Relaxed surfaces of GeS (Pnma)

Miller indices refer to the conventional cell with roughly a = 10.6 Å, b = 3.6 Å, c = 4.5 Å. A slab's termination, or an adsorbate's site, needn't be the most stable one. Unless it was free, the lattice is the bulk crystal's, which may come from another functional.

A (100) slab (4 Ge and 4 S atoms), relaxed in r2SCAN+D4:
8
Lattice="3.5965 0 0 0 4.4535 0 0 0 21.8566" pbc="T T F"
Ge 0.899 1.665 6.983
S 2.697 0.069 7.261
S 0.899 2.286 9.312
Ge 2.697 3.885 9.599
Ge 0.899 0.569 12.258
S 2.697 2.168 12.545
S 0.899 4.385 14.596
Ge 2.697 2.788 14.874

A (001) slab (12 Ge and 12 S atoms), relaxed in r2SCAN+D4:
24
Lattice="3.5965 0 0 0 10.6181 0 0 0 28.3108" pbc="T T F"
Ge 0.899 10.005 7.461
S 0.899 1.49 8.638
S 2.697 9.083 8.789
Ge 2.697 6.637 9.154
Ge 2.697 1.188 10.249
S 0.899 6.857 10.743
S 2.697 3.56 10.781
Ge 0.899 9.255 11.427
Ge 0.899 3.883 12.371
S 2.697 8.917 13
S 0.899 1.548 13.097
Ge 2.697 6.566 13.628
Ge 2.697 1.257 14.682
S 0.899 6.857 15.214
S 2.697 3.608 15.311
Ge 0.899 9.192 15.94
Ge 0.899 3.945 16.884
S 2.697 8.869 17.529
S 0.899 1.548 17.568
Ge 2.697 6.497 18.061
Ge 2.697 1.328 19.157
S 2.697 3.774 19.522
S 0.899 6.799 19.673
Ge 0.899 4.696 20.85
